Relaxed surfaces of LiMgPtGa (P-3m1)

Miller indices refer to the conventional cell with roughly a = 4.4 Å, c = 8.1 Å. A slab's termination, or an adsorbate's site, needn't be the most stable one. Unless it was free, the lattice is the bulk crystal's, which may come from another functional.

A (0001) slab (4 Ga, 4 Li, 4 Mg and 4 Pt atoms), relaxed in RPBE:
16
Lattice="4.3962 0 0 -2.1981 3.8072 0 0 0 29.9828" pbc="T T F"
Li 2.198 1.269 7.202
Ga 0 0 8.37
Pt 0 2.538 8.724
Mg 2.198 1.269 9.98
Mg 0 2.538 11.566
Pt 2.198 1.269 12.777
Ga 0 0 13.275
Li 0 2.538 14.441
Li 2.198 1.269 15.542
Ga 0 0 16.708
Pt 0 2.538 17.206
Mg 2.198 1.269 18.417
Mg 0 2.538 20.003
Pt 2.198 1.269 21.259
Ga 0 0 21.613
Li 0 2.538 22.781

A (0001) slab with H added as an adsorbate (12 Ga, 1 H, 12 Li, 12 Mg and 12 Pt atoms), relaxed in RPBE with the first 24 atoms held:
49
Lattice="0 7.6144 0 -6.5943 3.8072 0 0 0 29.9828" pbc="T T F"
Li -2.198 1.269 5.952
Li -4.396 5.076 5.952
Li 0 5.076 5.952
Ga 0 0 7.12
Ga -2.198 3.807 7.12
Ga -4.396 7.614 7.12
Pt -4.396 2.538 7.474
Pt 0 2.538 7.474
Pt -2.198 6.345 7.474
Mg -2.198 1.269 8.73
Mg -4.396 5.076 8.73
Mg 0 5.076 8.73
Mg -4.396 2.538 10.316
Mg 0 2.538 10.316
Mg -2.198 6.345 10.316
Pt -2.198 1.269 11.527
Pt -4.396 5.076 11.527
Pt 0 5.076 11.527
Ga 0 0 12.025
Ga -2.198 3.807 12.025
Ga -4.396 7.614 12.025
Li -4.396 2.538 13.191
Li 0 2.538 13.191
Li -2.198 6.345 13.191
Li -2.198 1.269 14.285
Li -4.396 5.076 14.279
Li 0 5.076 14.285
Ga -6.593 3.808 15.449
Ga -2.199 3.808 15.449
Ga -4.396 7.613 15.449
Pt -4.396 2.542 15.934
Pt -6.591 6.344 15.934
Pt -2.201 6.344 15.934
Mg -2.198 1.269 17.161
Mg -4.396 5.076 17.154
Mg 0 5.076 17.161
Mg -4.396 2.585 18.725
Mg -6.554 6.322 18.725
Mg -2.238 6.322 18.725
Pt -2.198 1.269 19.969
Pt 0 5.076 19.969
Pt -4.396 5.076 20.17
Ga -2.151 3.78 20.26
Ga -0.047 7.587 20.26
Ga -4.396 7.668 20.26
Li -4.396 2.606 21.506
Li -6.536 6.312 21.506
Li -2.257 6.312 21.506
H -4.396 5.076 21.849

A (0001) slab with H added as an adsorbate (12 Ga, 1 H, 12 Li, 12 Mg and 12 Pt atoms), relaxed in RPBE with the first 24 atoms held:
49
Lattice="0 7.6144 0 -6.5943 3.8072 0 0 0 29.9828" pbc="T T F"
Li -2.198 1.269 5.952
Li -4.396 5.076 5.952
Li 0 5.076 5.952
Ga 0 0 7.12
Ga -2.198 3.807 7.12
Ga -4.396 7.614 7.12
Pt -4.396 2.538 7.474
Pt 0 2.538 7.474
Pt -2.198 6.345 7.474
Mg -2.198 1.269 8.73
Mg -4.396 5.076 8.73
Mg 0 5.076 8.73
Mg -4.396 2.538 10.316
Mg 0 2.538 10.316
Mg -2.198 6.345 10.316
Pt -2.198 1.269 11.527
Pt -4.396 5.076 11.527
Pt 0 5.076 11.527
Ga 0 0 12.025
Ga -2.198 3.807 12.025
Ga -4.396 7.614 12.025
Li -4.396 2.538 13.191
Li 0 2.538 13.191
Li -2.198 6.345 13.191
Li -2.182 1.26 14.268
Li -4.408 5.067 14.277
Li -6.593 8.898 14.276
Ga -2.193 3.803 15.384
Ga -4.391 7.613 15.384
Ga -6.591 3.805 15.527
Pt -4.402 2.542 15.931
Pt -6.589 6.335 15.931
Pt -2.187 6.346 15.93
Mg -0.001 5.019 17.129
Mg -4.344 5.107 17.131
Mg -2.231 8.901 17.114
Mg -4.445 2.568 18.701
Mg -6.587 6.282 18.725
Mg -2.141 6.371 18.73
Pt -2.244 1.3 19.89
Pt -4.368 5.069 19.949
Pt -6.571 8.859 19.942
Ga -2.172 3.834 20.277
Ga -4.399 7.58 20.276
Ga -6.581 11.411 20.392
Li -4.355 2.515 21.465
Li -0.029 2.377 21.551
Li -2.054 6.467 21.569
H -0.409 7.807 22.066

A (0001) slab with CH3 added as an adsorbate (1 C, 12 Ga, 3 H, 12 Li, 12 Mg and 12 Pt atoms), relaxed in RPBE with the first 24 atoms held:
52
Lattice="0 7.6144 0 -6.5943 3.8072 0 0 0 29.9828" pbc="T T F"
Li -2.198 1.269 5.952
Li -4.396 5.076 5.952
Li 0 5.076 5.952
Ga 0 0 7.12
Ga -2.198 3.807 7.12
Ga -4.396 7.614 7.12
Pt -4.396 2.538 7.474
Pt 0 2.538 7.474
Pt -2.198 6.345 7.474
Mg -2.198 1.269 8.73
Mg -4.396 5.076 8.73
Mg 0 5.076 8.73
Mg -4.396 2.538 10.316
Mg 0 2.538 10.316
Mg -2.198 6.345 10.316
Pt -2.198 1.269 11.527
Pt -4.396 5.076 11.527
Pt 0 5.076 11.527
Ga 0 0 12.025
Ga -2.198 3.807 12.025
Ga -4.396 7.614 12.025
Li -4.396 2.538 13.191
Li 0 2.538 13.191
Li -2.198 6.345 13.191
Li -4.413 5.065 14.271
Li 0.001 5.095 14.271
Li -2.181 8.873 14.272
Ga -2.197 3.806 15.376
Ga -4.396 7.613 15.376
Ga -6.593 11.42 15.539
Pt -6.593 6.331 15.931
Pt -2.187 6.35 15.931
Pt -4.405 10.157 15.931
Mg -4.334 5.109 17.12
Mg -6.593 8.811 17.12
Mg -2.259 8.917 17.121
Mg -6.593 6.238 18.712
Mg -2.106 6.396 18.713
Mg -4.485 10.202 18.714
Pt -4.377 5.086 19.928
Pt 0 5.05 19.926
Pt -2.213 8.891 19.931
Ga -2.199 3.804 20.224
Ga -4.394 7.614 20.225
Ga -6.592 11.418 20.577
Li -0.001 2.569 21.48
Li -2.221 6.33 21.483
Li -4.378 10.14 21.487
C -6.579 11.399 22.748
H -6.58 4.798 23.192
H -0.861 7.079 23.188
H -5.699 10.89 23.186
